Relaxed point defects in Y2PTaO8 (I-4m2)

Each is one defect in a periodic cell, named by the atoms that it adds and removes. Nearby atoms may have rearranged, and its site needn't be the most stable one. Unless it was free, the lattice is the bulk crystal's, which may come from another functional.

Zr in place of one Y atom (O32P4Ta4Y7Zr, charge -1), loosely relaxed in r2SCAN:
48
Lattice="0 7.1112 -6.3452 7.1112 0 -6.3452 -7.1112 0 -6.3452" pbc="T T T"
O 1.203 7.045 -16.632
P -0.05 7.093 -15.774
O -0.073 5.883 -14.777
Y -0.006 3.597 -14.324
Ta -3.911 7.104 -14.256
Ta 3.651 7.095 -14.233
O -2.326 3.572 -13.661
O 2.396 3.542 -13.622
O 5.1 7.095 -13.082
O -2.391 6.976 -13.04
Y -0.114 7.1 -12.728
O 0.006 2.049 -12.501
O -0.001 4.821 -12.307
O 3.631 4.861 -11.801
O -3.625 4.723 -11.729
Ta 0.028 3.365 -11.187
Y 3.638 7.101 -11.066
O 1.182 7.029 -10.583
O -1.287 0.011 -10.318
O -1.333 3.395 -9.943
O 1.381 3.442 -9.926
O -5.741 3.62 -9.881
O 5.805 3.695 -9.927
P -0.033 7.074 -9.658
Y -3.527 3.532 -9.525
Y 3.593 3.583 -9.524
O -3.784 1.356 -9.171
O 3.483 5.742 -9.187
O 3.66 1.37 -9.116
O -3.474 5.728 -9.142
O -0.228 5.849 -8.729
O -0.038 1.203 -8.445
Y 0.026 3.511 -7.998
O 2.355 3.489 -7.331
O -2.28 3.578 -7.342
Zr 0.323 7.078 -6.811
O 2.231 0.006 -6.705
P 3.563 3.527 -6.36
O -4.909 0.478 -6.276
P -3.474 3.6 -6.347
O 0.144 5.07 -6.135
O 0.011 2.288 -5.956
O 3.611 2.306 -5.413
O -3.388 2.461 -5.314
Ta 0.056 3.73 -4.822
Y -3.508 0.032 -4.725
O -1.224 0.075 -4.279
O -0.032 1.174 -2.32
